Relaxed point defects in MgBeTe2 (I-42d)

Each is one defect in a periodic cell, named by the atoms that it adds and removes. Nearby atoms may have rearranged, and its site needn't be the most stable one. Unless it was free, the lattice is the bulk crystal's, which may come from another functional.

Br in place of one Te atom (Be12BrMg12Te23, charge -3), loosely relaxed in r2SCAN+rVV10:
48
Lattice="3.0645 -9.1936 -5.8421 3.0645 9.1936 -5.8421 9.1936 -3.0645 5.8421" pbc="T T T"
Mg 6.136 0.313 -11.081
Mg 6.081 -3.092 -8.809
Be 9.888 -0.984 -8.136
Te 7.454 -1.06 -7.586
Te 4.586 -4.883 -7.276
Te 4.451 1.262 -7.225
Mg 9.542 -2.703 -6.337
Be 6.439 -5.891 -5.93
Be 6.043 0.002 -5.903
Te 7.684 -4.207 -4.649
Te 7.433 1.472 -4.49
Br 5.927 -7.235 -4.357
Te 13.385 -4.682 -4.365
Te 4.798 -1.525 -4.392
Te 4.895 4.604 -4.449
Te 11.06 -1.517 -4.302
Mg 3.138 -6.685 -3.383
Mg 8.944 -6.149 -3.055
Be 6.186 3.013 -3.061
Be 6.14 -3.104 -3.045
Mg 2.955 -0.042 -2.89
Mg 9.198 -0.041 -2.944
Be 12.158 3.176 -2.879
Be 12.163 -3.148 -2.829
Mg 8.75 6.421 -2.629
Te 4.564 -4.522 -1.715
Te 4.614 1.83 -1.648
Te 7.622 -1.821 -1.497
Te 7.661 4.12 -1.485
Te 10.757 -10.519 -1.377
Te 7.747 -8.05 -1.371
Te 10.57 -4.436 -1.428
Te 10.683 1.757 -1.425
Te 1.368 -1.684 -1.324
Be 3.066 -3.138 -0.223
Mg 6.166 -6.127 -0.083
Mg 6.101 0.035 -0.116
Mg 12.184 -6.173 0.026
Be 9.065 -3.13 0.049
Be 9.109 2.943 0.043
Be 9.342 -9.146 0.13
Mg 12.203 -0.015 0.05
Te 4.28 -1.521 1.152
Te 10.367 -1.554 1.474
Te 7.82 1.458 1.516
Te 10.493 -7.608 1.648
Te 7.71 -4.503 1.571
Be 9.109 -0.071 2.99

Br in place of one Te atom (Be12BrMg12Te23, charge -2, atomic moments summing to 0.3 μB), relaxed in r2SCAN+rVV10:
48
Lattice="3.0645 -9.1936 -5.8421 3.0645 9.1936 -5.8421 9.1936 -3.0645 5.8421" pbc="T T T"
Mg 6.185 0.234 -11.15
Mg 6.111 2.718 -9.053
Mg 6.117 -3.062 -8.863
Be 9.91 -1.006 -8.117
Te 7.469 -1.033 -7.629
Te 4.603 -4.824 -7.355
Te 4.476 1.277 -7.241
Mg 9.513 -2.753 -6.331
Be 6.301 -5.945 -5.981
Be 6.078 0.001 -5.911
Br 5.327 -7.351 -4.577
Te 7.6 -4.377 -4.618
Te 7.434 1.469 -4.472
Te 13.402 -4.641 -4.379
Te 4.833 -1.539 -4.409
Te 4.917 4.586 -4.429
Te 11.029 -1.5 -4.325
Mg 9.092 -6.122 -3.009
Be 6.147 -3.13 -3.045
Be 6.17 2.988 -3.021
Be 12.174 -3.1 -2.862
Mg 2.984 -0.069 -2.904
Mg 9.197 -0.032 -2.923
Be 12.169 3.183 -2.855
Mg 8.792 6.41 -2.566
Te 4.578 -4.504 -1.671
Te 4.586 1.796 -1.596
Te 7.634 -1.84 -1.508
Te 7.662 4.099 -1.467
Te 7.732 -8.007 -1.448
Te 10.612 -4.385 -1.425
Te 10.712 1.755 -1.423
Te 10.822 -10.478 -1.3
Te 1.409 -1.701 -1.304
Be 3.095 -3.137 -0.165
Mg 6.135 0.02 -0.113
Mg 6.182 -6.133 -0.046
Mg 12.221 -6.146 -0.008
Be 9.144 2.943 0.038
Be 9.293 -9.123 0.099
Be 9.074 -3.118 0.059
Mg 12.217 -0.01 0.067
Te 4.337 -1.527 1.186
Te 10.394 -1.566 1.481
Te 7.864 1.45 1.507
Te 10.482 -7.572 1.596
Te 7.732 -4.496 1.593
Be 9.15 -0.064 2.982

Br in place of one Te atom (Be24BrMg24Te47, charge +1), relaxed in r2SCAN+rVV10:
96
Lattice="-9.1936 -9.1936 -5.8421 9.1936 -9.1936 -5.8421 6.1291 -6.1291 11.6842" pbc="T T T"
Br 1.684 -16.755 -10.322
Mg -0.005 -15.31 -8.803
Te 1.5 -19.692 -7.28
Te 1.531 -13.555 -7.319
Te -4.601 -13.527 -7.295
Be -0.007 -18.373 -5.814
Mg 3.048 -15.306 -5.788
Be -0.01 -12.276 -5.847
Be 6.132 -12.254 -5.845
Mg 3.055 -9.191 -5.838
Te 4.853 -19.916 -4.376
Te 1.261 -16.859 -4.361
Te -1.27 -13.805 -4.388
Te 4.875 -13.777 -4.371
Te -4.863 -10.72 -4.395
Te 1.261 -10.743 -4.39
Te 7.41 -10.717 -4.379
Te -1.251 -7.663 -4.373
Te 4.864 -7.664 -4.375
Mg 3.059 -18.389 -2.898
Be -0.012 -15.323 -2.908
Be 6.127 -15.32 -2.911
Mg -3.047 -12.281 -2.912
Mg 3.062 -12.254 -2.911
Mg 9.174 -12.308 -2.938
Be 0.004 -9.211 -2.918
Be 6.131 -9.193 -2.921
Mg -3.043 -6.137 -2.93
Mg 3.058 -6.135 -2.916
Be -5.907 -9.502 -2.637
Te -1.541 -16.591 -1.452
Te 4.585 -16.574 -1.458
Te 1.524 -14.056 -1.457
Te -1.543 -10.459 -1.459
Te 4.605 -10.455 -1.46
Te 1.532 -7.943 -1.461
Te 7.7 -7.926 -1.492
Te -1.536 -4.331 -1.458
Te 4.604 -22.711 -1.447
Te 7.651 -14.062 -1.438
Te -4.602 -7.912 -1.431
Mg 6.121 -24.495 0.003
Mg 6.112 -18.351 0.009
Be 3.054 -15.314 0.008
Be 9.194 -15.327 0.011
Mg -0.004 -12.257 -0.001
Mg 6.112 -12.259 0.018
Mg 12.263 -12.301 0.039
Be -3.049 -9.203 0.026
Be 3.067 -9.199 0.002
Mg -0.001 -6.143 -0.011
Mg 6.133 -6.142 -0.012
Be 3.05 -3.09 0.007
Te 4.323 -19.916 1.452
Te 1.802 -16.863 1.46
Te 7.925 -16.853 1.475
Te -1.808 -13.791 1.454
Te 4.31 -13.789 1.485
Te 10.448 -13.8 1.488
Te 1.796 -10.731 1.465
Te 7.922 -10.722 1.465
Te -1.802 -7.658 1.468
Te 4.336 -7.669 1.458
Te 1.798 -4.618 1.46
Be 3.058 -18.387 2.932
Be 9.181 -18.384 2.93
Mg -0.011 -15.336 2.889
Mg 6.126 -15.313 2.934
Mg 12.254 -15.332 2.939
Be -3.074 -12.266 2.907
Be 3.044 -12.255 2.941
Be 9.185 -12.253 2.933
Mg 0.016 -9.176 2.909
Mg 6.117 -9.201 2.936
Be 3.069 -6.146 2.924
Te 4.592 -17.125 4.387
Te 10.716 -17.129 4.388
Te 1.486 -13.541 4.405
Te 7.653 -13.511 4.393
Te -1.564 -10.962 4.363
Te 4.577 -10.995 4.4
Te 10.721 -10.996 4.391
Te 1.533 -7.399 4.396
Te 4.593 -4.87 4.379
Be 0.012 -12.148 5.746
Mg 3.093 -15.303 5.845
Be 12.244 -12.26 5.847
Mg 9.185 -9.196 5.848
Be 6.119 -6.137 5.844
Be 6.128 -12.243 5.855
Mg 3.05 -9.204 5.86
Te 1.227 -10.765 7.324
Te 7.39 -10.712 7.325
Te 4.85 -7.663 7.313
Be 6.122 -9.177 8.78
Te 7.663 -7.901 10.26

Br in place of one Te atom (Be24BrMg24Te47, charge -1), relaxed in r2SCAN+rVV10:
96
Lattice="-9.1936 -9.1936 -5.8421 9.1936 -9.1936 -5.8421 6.1291 -6.1291 11.6842" pbc="T T T"
Br 1.679 -17.048 -10.04
Mg 0.036 -15.339 -8.783
Te 1.514 -19.697 -7.256
Te -4.592 -13.501 -7.303
Te 1.507 -13.529 -7.293
Mg 3.086 -15.313 -5.856
Be -6.151 -12.206 -5.889
Be -0.004 -18.379 -5.818
Be -0.025 -12.266 -5.829
Be 6.154 -12.285 -5.833
Mg 3.091 -9.2 -5.818
Mg 9.2 -9.201 -5.799
Te 4.852 -19.966 -4.377
Te 1.275 -16.846 -4.382
Te -1.287 -13.783 -4.368
Te 4.906 -13.829 -4.372
Te -4.898 -10.658 -4.413
Te 1.281 -10.75 -4.375
Te 7.414 -10.734 -4.357
Te -1.24 -7.666 -4.381
Te 4.866 -7.644 -4.351
Mg 3.075 -18.404 -2.939
Be 6.185 -15.401 -2.934
Be -0.001 -15.321 -2.913
Mg 3.094 -12.283 -2.914
Mg 9.196 -12.296 -2.913
Mg -3.068 -12.194 -2.939
Be 0.017 -9.202 -2.916
Be 6.146 -9.187 -2.919
Mg 3.056 -6.111 -2.902
Be -6.151 -9.269 -2.835
Mg -3 -6.161 -2.85
Te -1.523 -16.597 -1.459
Te 4.595 -16.607 -1.474
Te 1.531 -14.063 -1.455
Te 7.638 -14.047 -1.453
Te -1.523 -10.451 -1.452
Te 4.617 -10.447 -1.479
Te 1.533 -7.919 -1.461
Te 7.687 -7.912 -1.469
Te 4.555 -22.808 -1.444
Te -4.597 -7.971 -1.429
Te -1.474 -4.347 -1.41
Mg 0.007 -18.38 0.016
Mg 6.146 -18.375 -0.011
Be 3.081 -15.34 -0.016
Be 9.215 -15.255 -0.001
Mg -0.018 -12.27 0.02
Mg 6.14 -12.234 -0.006
Be 3.065 -9.194 -0.021
Mg 6.124 -6.128 -0.001
Be -3.025 -9.214 0.075
Mg -0.01 -6.197 0.094
Te 7.991 -16.879 1.434
Te 4.4 -13.841 1.414
Te 1.853 -10.764 1.383
Te 1.819 -4.544 1.411
Te 4.353 -19.933 1.467
Te 1.812 -16.85 1.474
Te -1.834 -13.836 1.453
Te 10.473 -13.78 1.511
Te 7.932 -10.714 1.479
Te 4.329 -7.649 1.458
Te -1.686 -7.813 1.602
Be 3.148 -12.288 2.843
Be 3.085 -18.383 2.93
Mg 6.186 -15.356 2.904
Mg 12.275 -15.436 2.858
Mg 0.039 -15.253 2.928
Be -3.115 -12.335 2.929
Be 9.211 -12.248 2.945
Mg 6.112 -9.188 2.939
Be 3.105 -6.023 2.894
Be 9.227 -18.392 2.958
Mg 0.3 -9.452 3.328
Te 1.567 -13.419 4.332
Te 1.566 -7.168 4.345
Te 4.597 -17.094 4.397
Te 10.74 -17.137 4.425
Te 7.69 -13.543 4.393
Te 4.639 -11.032 4.359
Te 10.742 -10.985 4.4
Te 4.655 -4.824 4.363
Te -1.709 -11.12 4.464
Be 0.679 -11.251 5.139
Mg 2.565 -9.512 5.503
Mg 3.048 -15.234 5.807
Be 6.156 -12.256 5.834
Be 12.263 -12.276 5.847
Be 6.079 -6.204 5.86
Mg 3.078 -3.111 5.855
Te 4.729 -7.82 7.142
Te 7.405 -10.715 7.312
Te 1.181 -10.899 7.55
Be 6.07 -9.157 8.712
Te 7.648 -7.86 10.181

Br in place of one Te atom (Be24BrMg24Te47, atomic moments summing to 0.3 μB), relaxed in r2SCAN+rVV10:
96
Lattice="-9.1936 -9.1936 -5.8421 9.1936 -9.1936 -5.8421 6.1291 -6.1291 11.6842" pbc="T T T"
Br 1.68 -17.025 -10.049
Mg 0.008 -15.344 -8.765
Te 1.505 -19.696 -7.261
Te -4.609 -13.505 -7.296
Te 1.517 -13.542 -7.311
Be -6.15 -12.233 -5.854
Mg 3.072 -15.313 -5.827
Be -0.028 -12.268 -5.844
Be 6.139 -12.276 -5.835
Mg 3.068 -9.196 -5.823
Mg 9.199 -9.206 -5.785
Te 4.849 -19.94 -4.376
Te 1.26 -16.845 -4.382
Te -1.293 -13.785 -4.379
Te 4.887 -13.809 -4.37
Te 1.265 -10.752 -4.387
Te -4.906 -10.662 -4.404
Te 7.401 -10.737 -4.356
Te -1.247 -7.662 -4.385
Te 4.862 -7.653 -4.363
Mg 3.059 -18.391 -2.929
Be 6.162 -15.373 -2.933
Be -0.014 -15.315 -2.919
Mg 3.074 -12.277 -2.919
Mg 9.193 -12.302 -2.917
Mg -3.091 -12.226 -2.939
Be -6.178 -9.262 -2.851
Be 0.002 -9.209 -2.925
Be 6.127 -9.193 -2.918
Mg -3.023 -6.152 -2.891
Mg 3.051 -6.123 -2.909
Te -1.534 -16.591 -1.462
Te 4.589 -16.597 -1.475
Te 1.521 -14.059 -1.461
Te 7.66 -14.077 -1.458
Te -1.547 -10.459 -1.471
Te 4.603 -10.459 -1.474
Te -4.631 -7.943 -1.46
Te 1.526 -7.936 -1.466
Te 7.674 -7.929 -1.463
Te 4.598 -22.762 -1.418
Te -1.507 -4.335 -1.439
Mg -0.001 -18.376 0.008
Mg 6.12 -18.345 0.019
Be 3.067 -15.329 -0.018
Be 9.21 -15.302 0.01
Mg -0.013 -12.254 0.002
Mg 6.148 -12.253 -0.023
Be -3.06 -9.208 0.022
Be 3.056 -9.204 -0.016
Be 9.185 -9.193 0.025
Mg -0.012 -6.173 0.04
Mg 6.113 -6.127 -0.003
Te 4.376 -13.816 1.411
Te 1.818 -10.747 1.424
Te 4.321 -7.667 1.45
Te 1.806 -4.59 1.437
Te 4.344 -19.929 1.473
Te 7.951 -16.85 1.468
Te 1.803 -16.846 1.469
Te -1.822 -13.801 1.451
Te 10.472 -13.795 1.497
Te 7.927 -10.727 1.473
Te -1.745 -7.75 1.516
Be 3.063 -18.383 2.932
Be 9.194 -18.367 2.947
Mg 12.275 -15.38 2.913
Mg 0.008 -15.276 2.916
Mg 6.141 -15.319 2.929
Be -3.098 -12.3 2.918
Be 3.125 -12.282 2.851
Be 9.205 -12.254 2.937
Mg 6.12 -9.19 2.928
Be 3.076 -6.106 2.908
Mg 0.111 -9.328 3.103
Te 1.558 -13.46 4.327
Te 4.578 -17.1 4.394
Te 10.725 -17.13 4.416
Te 7.677 -13.525 4.393
Te -1.658 -11.024 4.43
Te 4.613 -11.012 4.359
Te 10.734 -10.986 4.396
Te 1.542 -7.319 4.376
Te 4.617 -4.86 4.362
Be 0.618 -11.388 5.174
Mg 2.891 -9.318 5.739
Mg 3.049 -15.256 5.83
Be 6.142 -12.246 5.838
Be 6.103 -6.161 5.846
Be 12.255 -12.264 5.853
Mg 3.077 -3.105 5.857
Te 4.795 -7.729 7.228
Te 7.395 -10.707 7.312
Te 1.242 -10.78 7.432
Be 6.098 -9.164 8.747
Te 7.649 -7.878 10.222

Br in place of one Te atom (Be12BrMg12Te23, charge +1), relaxed in HSE06:
48
Lattice="3.0645 -9.1936 -5.8421 3.0645 9.1936 -5.8421 9.1936 -3.0645 5.8421" pbc="T T T"
Mg 6.111 -3.073 -8.815
Be 9.396 -0.301 -8.494
Te 4.553 -4.836 -7.334
Te 7.622 -1.297 -7.276
Te 4.623 1.263 -7.346
Be 6.128 -6.013 -5.949
Be 6.095 6.105 -5.851
Mg 9.184 -3.102 -5.803
Be 6.111 0.025 -5.828
Be 12.255 0.005 -5.827
Mg 9.15 3.076 -5.802
Br 4.736 -7.544 -4.499
Te 7.325 -4.625 -4.364
Te 13.518 -4.567 -4.395
Te 4.852 -1.523 -4.399
Te 10.987 -1.517 -4.384
Te 7.355 1.535 -4.357
Te 4.858 4.587 -4.391
Mg 3.042 -6.1 -2.957
Mg 3.039 0.009 -2.956
Mg 9.199 -6.13 -2.945
Be 12.247 -3.052 -2.938
Be 6.093 -3.047 -2.927
Mg 9.179 0.008 -2.911
Be 6.098 3.073 -2.911
Mg 9.198 6.121 -2.914
Te 10.719 -10.422 -1.469
Te 4.578 -4.331 -1.477
Te 10.703 -4.301 -1.489
Te 7.63 -1.803 -1.469
Te 10.724 1.823 -1.472
Te 7.642 4.328 -1.465
Te 7.651 -7.914 -1.44
Te 1.53 -1.771 -1.439
Te 4.545 1.807 -1.447
Mg 12.23 -12.227 -0.029
Mg 12.225 -6.09 -0.018
Be 9.171 -3.055 -0.022
Mg 6.14 0.03 -0.006
Mg 12.256 -0.001 -0.035
Be 9.2 3.083 -0.025
Te 7.93 -4.589 1.448
Te 4.315 -1.531 1.442
Te 10.437 -1.522 1.43
Te 7.946 1.554 1.444
Te 10.436 -7.635 1.455
Be 9.179 -6.099 2.932
Be 9.184 0.002 2.884

Br in place of one Te atom (Be12BrMg12Te23, atomic moments summing to 0.3 μB), relaxed in HSE06:
48
Lattice="3.0645 -9.1936 -5.8421 3.0645 9.1936 -5.8421 9.1936 -3.0645 5.8421" pbc="T T T"
Mg 6.094 -0.063 -11.616
Mg 6.111 3.069 -8.758
Be 9.141 -0.054 -8.718
Mg 6.232 -3.221 -8.586
Te 7.642 -1.234 -7.267
Te 4.59 1.257 -7.34
Te 4.464 -4.876 -7.234
Be 6.737 -5.264 -6.509
Mg 9.039 -3.231 -5.943
Be 6.124 0.036 -5.854
Mg 3.092 3.08 -5.859
Be 12.215 -0.053 -5.847
Te 10.957 -1.636 -4.459
Te 4.866 -1.479 -4.372
Te 7.45 1.529 -4.436
Te 4.913 4.588 -4.413
Te 13.581 -4.691 -4.299
Te 7.341 -4.627 -4.259
Br 4.719 -7.849 -4.208
Be 12.258 -3.098 -2.965
Mg 9.229 -0.04 -2.974
Be 6.223 3.053 -2.993
Mg 9.228 -6.133 -2.91
Be 6.124 -3.001 -2.915
Mg 3.071 0.072 -2.909
Te 7.654 -7.95 -1.504
Te 4.592 -4.307 -1.49
Te 10.713 -4.293 -1.454
Te 1.535 -1.765 -1.461
Te 10.738 1.793 -1.48
Te 4.651 1.901 -1.526
Te 7.717 4.293 -1.477
Te 10.744 -10.483 -1.422
Te 7.64 -1.756 -1.443
Mg 6.162 -6.106 -0.04
Mg 12.226 -6.07 0.039
Be 3.043 -3.065 -0.024
Be 9.181 -3.029 -0.009
Mg 6.104 0.075 -0.006
Be 9.241 3.056 0.002
Te 4.284 -1.488 1.437
Te 10.423 -7.677 1.454
Te 7.932 -4.567 1.45
Te 10.455 -1.505 1.45
Te 7.945 1.537 1.462
Be 9.18 -6.112 2.92
Mg 6.107 -3.041 2.924
Be 9.174 -0.02 2.913

Br in place of one Te atom (Be12BrMg12Te23, charge -1), relaxed in HSE06:
48
Lattice="3.0645 -9.1936 -5.8421 3.0645 9.1936 -5.8421 9.1936 -3.0645 5.8421" pbc="T T T"
Be 9.162 0.037 -8.748
Mg 6.418 -3.323 -8.351
Te 4.574 1.299 -7.36
Te 7.661 -1.065 -7.292
Te 4.413 -4.944 -7.176
Be 6.811 -5.123 -6.552
Mg 8.719 -3.412 -6.196
Be 6.12 0.103 -5.865
Be 12.183 -0.104 -5.837
Mg 3.096 3.096 -5.844
Mg 15.256 -3.16 -5.748
Te 10.895 -1.716 -4.524
Te 4.89 -1.475 -4.391
Te 7.467 1.548 -4.427
Te 4.941 4.589 -4.426
Br 4.714 -7.81 -4.271
Te 13.627 -4.753 -4.226
Te 7.265 -4.72 -4.144
Be 12.259 -3.096 -3.001
Mg 9.254 -0.076 -3.018
Be 6.249 3.065 -2.973
Mg 3.062 -6.105 -2.942
Mg 9.264 -6.097 -2.902
Be 6.151 -3 -2.904
Mg 3.105 0.076 -2.9
Be 12.235 3.073 -2.925
Mg 9.137 6.142 -2.92
Te 7.701 -7.93 -1.507
Te 4.579 -4.285 -1.483
Te 1.526 -1.756 -1.474
Te 10.736 1.772 -1.488
Te 4.651 1.93 -1.521
Te 7.754 4.279 -1.453
Te 10.715 -10.523 -1.421
Te 10.739 -4.275 -1.434
Te 7.653 -1.738 -1.431
Mg 6.167 -6.103 -0.075
Mg 12.235 -6.087 0.031
Be 3.025 -3.055 -0.027
Be 9.191 -3.02 0.002
Mg 6.099 0.099 -0.022
Be 9.277 3.049 0.029
Te 10.4 -7.686 1.447
Te 7.922 -4.565 1.445
Te 4.277 -1.465 1.43
Te 10.463 -1.504 1.472
Te 7.947 1.528 1.47
Be 9.157 -0.03 2.945

Br in place of one Te atom (Be12BrMg12Te23, charge -3), relaxed in HSE06:
48
Lattice="3.0645 -9.1936 -5.8421 3.0645 9.1936 -5.8421 9.1936 -3.0645 5.8421" pbc="T T T"
Mg 6.124 0.325 -11.074
Mg 6.187 2.509 -9.226
Mg 6.082 -3.084 -8.814
Be 9.876 -0.981 -8.131
Te 7.44 -1.06 -7.576
Te 4.594 -4.883 -7.287
Te 4.455 1.238 -7.224
Mg 9.546 -2.704 -6.334
Be 6.435 -5.891 -5.933
Be 6.044 0.001 -5.894
Te 7.677 -4.216 -4.648
Te 7.425 1.476 -4.487
Br 5.928 -7.245 -4.378
Te 13.37 -4.681 -4.359
Te 4.813 -1.533 -4.387
Te 4.905 4.599 -4.446
Te 11.074 -1.51 -4.298
Mg 8.954 -6.148 -3.054
Be 6.184 3.009 -3.057
Be 6.148 -3.107 -3.042
Mg 2.957 -0.044 -2.892
Mg 9.2 -0.038 -2.944
Be 12.165 3.174 -2.883
Be 12.162 -3.145 -2.831
Mg 8.741 6.423 -2.619
Te 4.555 -4.501 -1.721
Te 4.614 1.841 -1.644
Te 7.628 -1.825 -1.496
Te 7.662 4.106 -1.484
Te 10.75 -10.492 -1.383
Te 7.748 -8.06 -1.373
Te 10.572 -4.425 -1.435
Te 10.691 1.768 -1.427
Te 1.38 -1.706 -1.328
Be 3.069 -3.138 -0.213
Mg 6.159 -6.124 -0.091
Mg 6.097 0.032 -0.11
Mg 12.186 -6.173 0.027
Be 9.066 -3.135 0.046
Mg 12.207 -0.021 0.047
Be 9.115 2.942 0.04
Be 9.338 -9.141 0.13
Te 4.269 -1.522 1.161
Te 10.354 -1.554 1.472
Te 7.835 1.46 1.512
Te 10.484 -7.607 1.645
Te 7.721 -4.51 1.569
Be 9.115 -0.064 2.987

Br in place of one Te atom (Be12BrMg12Te23, charge -2, atomic moments summing to 0.3 μB), relaxed in HSE06:
48
Lattice="3.0645 -9.1936 -5.8421 3.0645 9.1936 -5.8421 9.1936 -3.0645 5.8421" pbc="T T T"
Mg 6.165 0.231 -11.172
Mg 6.097 2.725 -9.05
Mg 6.125 -3.055 -8.861
Be 9.904 -1.001 -8.114
Te 7.463 -1.039 -7.607
Te 4.608 -4.82 -7.366
Te 4.49 1.249 -7.245
Mg 9.519 -2.754 -6.329
Be 6.293 -5.943 -5.987
Be 6.08 -0.004 -5.898
Br 5.319 -7.345 -4.594
Te 7.583 -4.387 -4.614
Te 7.419 1.474 -4.466
Te 13.399 -4.643 -4.37
Te 4.841 -1.542 -4.4
Te 4.927 4.585 -4.428
Te 11.045 -1.494 -4.323
Mg 9.094 -6.127 -3.007
Be 6.148 -3.133 -3.042
Be 6.169 2.991 -3.015
Be 12.176 -3.099 -2.865
Mg 2.984 -0.067 -2.901
Mg 9.198 -0.031 -2.924
Be 12.177 3.177 -2.858
Mg 8.782 6.416 -2.558
Te 4.571 -4.491 -1.672
Te 4.586 1.809 -1.595
Te 7.636 -1.848 -1.507
Te 7.668 4.093 -1.47
Te 7.731 -8.021 -1.435
Te 10.619 -4.373 -1.428
Te 10.715 1.769 -1.423
Te 10.819 -10.462 -1.309
Te 1.415 -1.714 -1.311
Be 3.09 -3.139 -0.165
Mg 6.134 0.017 -0.109
Mg 6.175 -6.131 -0.046
Mg 12.222 -6.147 -0.006
Be 9.15 2.95 0.035
Be 9.295 -9.125 0.096
Be 9.076 -3.122 0.057
Mg 12.223 -0.014 0.059
Te 4.316 -1.531 1.189
Te 10.383 -1.565 1.48
Te 7.889 1.453 1.504
Te 10.471 -7.576 1.587
Te 7.75 -4.504 1.592
Be 9.157 -0.058 2.983
